Relaxed surfaces of ScVN (P4/nmm)

Miller indices refer to the conventional cell with roughly a = 3.2 Å, c = 7.2 Å. A slab's termination, or an adsorbate's site, needn't be the most stable one. Unless it was free, the lattice is the bulk crystal's, which may come from another functional.

A (001) slab (8 N, 8 Sc and 8 V atoms), relaxed in r2SCAN:
24
Lattice="4.5044 0 0 0 4.5102 0 0 0 27.476" pbc="T T F"
N 1.126 0 7.542
Sc 3.378 0 7.543
Sc 1.126 2.255 7.543
N 3.378 2.255 7.542
V 1.126 0 9.48
V 3.378 2.255 9.48
V 3.378 0 10.62
V 1.126 2.255 10.62
Sc 1.126 0 12.647
N 3.378 0 12.613
N 1.126 2.255 12.613
Sc 3.378 2.255 12.647
Sc 3.378 0 14.829
Sc 1.126 2.255 14.829
N 1.126 0 14.863
N 3.378 2.255 14.863
V 1.126 0 16.856
V 3.378 2.255 16.856
V 3.378 0 17.996
V 1.126 2.255 17.996
Sc 1.126 0 19.933
N 3.378 0 19.934
N 1.126 2.255 19.934
Sc 3.378 2.255 19.933

A (110) slab (12 N, 12 Sc and 12 V atoms, net moment 0.9 μB), relaxed in r2SCAN:
36
Lattice="4.5044 0 0 0 7.3783 0 0 0 26.1756" pbc="T T F"
Sc 3.378 1.043 7.538
N 1.126 1.104 7.492
Sc 1.126 6.336 7.538
N 3.378 6.274 7.492
V 1.126 3.043 7.56
V 3.378 4.336 7.56
N 3.378 1.116 9.7
V 3.378 3.114 9.662
V 1.126 4.265 9.662
N 1.126 6.263 9.7
Sc 1.126 1.097 9.753
Sc 3.378 6.282 9.753
N 1.126 1.143 11.964
Sc 3.378 1.109 11.962
V 1.126 3.122 11.959
V 3.378 4.256 11.959
N 3.378 6.235 11.964
Sc 1.126 6.27 11.962
Sc 1.126 1.1 14.21
N 3.378 1.127 14.21
V 3.378 3.095 14.22
V 1.126 4.284 14.22
N 1.126 6.252 14.21
Sc 3.378 6.278 14.21
Sc 3.378 1.093 16.426
Sc 1.126 6.286 16.426
N 1.126 1.112 16.477
V 1.126 3.113 16.515
V 3.378 4.265 16.515
N 3.378 6.266 16.477
Sc 1.126 1.043 18.638
V 3.378 3.041 18.614
V 1.126 4.337 18.614
Sc 3.378 6.336 18.638
N 3.378 1.104 18.687
N 1.126 6.274 18.687
